Relaxed crystal structures

Ni2Si (P63/mmc), relaxed in r2SCAN:
{"group": "P6_3/mmc", "cell": {"a": 3.87, "c": 4.926}, "sites": [["Ni", "2a", 0, 0, 0], ["Ni", "2d", "1/3", "2/3", 0.75], ["Si", "2c", "1/3", "2/3", 0.25]]}

TaCoNi (Imma), relaxed in r2SCAN:
{"group": "Imma", "cell": {"a": 4.708, "b": 4.723, "c": 6.812}, "sites": [["Ta", "4e", 0, 0.25, 0.1226], ["Co", "4b", 0, 0, 0.5], ["Ni", "4d", 0.25, 0.25, 0.75]]}

TaCoNi (Imma), no spin, relaxed in r2SCAN:
{"group": "Imma", "cell": {"a": 4.676, "b": 4.771, "c": 6.703}, "sites": [["Ta", "4e", 0, 0.25, 0.1235], ["Co", "4b", 0, 0, 0.5], ["Ni", "4d", 0.25, 0.25, 0.75]]}

WNi (I41/amd), relaxed in r2SCAN:
{"group": "I4_1/amd", "origin": 1, "cell": {"a": 3.71, "c": 7.746}, "sites": [["Ni", "4a", 0, 0, 0], ["W", "4b", 0, 0, 0.5]]}

V2Ni3 (Immm), relaxed in r2SCAN:
{"group": "Immm", "cell": {"a": 2.484, "b": 3.595, "c": 12.685}, "sites": [["Ni", "2a", 0, 0, 0], ["Ni", "4i", 0, 0, 0.2009], ["V", "4i", 0, 0, 0.3942]]}

Ta2Ni3 (Immm), relaxed in r2SCAN:
{"group": "Immm", "cell": {"a": 2.973, "b": 3.325, "c": 13.614}, "sites": [["Ni", "2a", 0, 0, 0], ["Ni", "4i", 0, 0, 0.2022], ["Ta", "4i", 0, 0, 0.3916]]}

VCoNi (Imm2), relaxed in r2SCAN:
{"group": "Imm2", "cell": {"a": 2.49, "b": 3.574, "c": 7.583}, "sites": [["V", "2a", 0, 0, 0], ["Co", "2a", 0, 0, 0.3303], ["Ni", "2a", 0, 0, 0.6698]]}

VCoNi (Imm2), no spin, relaxed in r2SCAN:
{"group": "Imm2", "cell": {"a": 2.598, "b": 3.327, "c": 7.674}, "sites": [["V", "2a", 0, 0, 0], ["Co", "2a", 0, 0, 0.3418], ["Ni", "2a", 0, 0, 0.6725]]}

WNi4Be (C2/m), relaxed in r2SCAN:
{"group": "C2/m", "cell": {"a": 8.142, "b": 3.315, "c": 5.132, "beta": 108.14}, "sites": [["W", "2a", 0, 0, 0], ["Be", "2c", 0, 0, 0.5], ["Ni", "4i", 0.3323, 0, 0.1722], ["Ni", "4i", 0.3448, 0, 0.656]]}

MoNi (Pmma), relaxed in r2SCAN:
{"group": "Pmma", "cell": {"a": 4.247, "b": 2.604, "c": 4.655}, "sites": [["Mo", "2f", 0.25, 0.5, 0.8264], ["Ni", "2e", 0.25, 0, 0.3448]]}

MoNi (P21/m), no spin, relaxed in r2SCAN:
{"group": "P2_1/m", "cell": {"a": 2.586, "b": 4.212, "c": 4.749, "beta": 95.05}, "sites": [["Mo", "2e", 0.5826, 0.25, 0.8337], ["Ni", "2e", -0.0021, 0.25, 0.357]]}

MoNi (P21/m), relaxed in r2SCAN:
{"group": "P2_1/m", "cell": {"a": 2.586, "b": 4.212, "c": 4.749, "beta": 95.05}, "sites": [["Mo", "2e", 0.5826, 0.25, 0.8337], ["Ni", "2e", 0.9979, 0.25, 0.357]]}
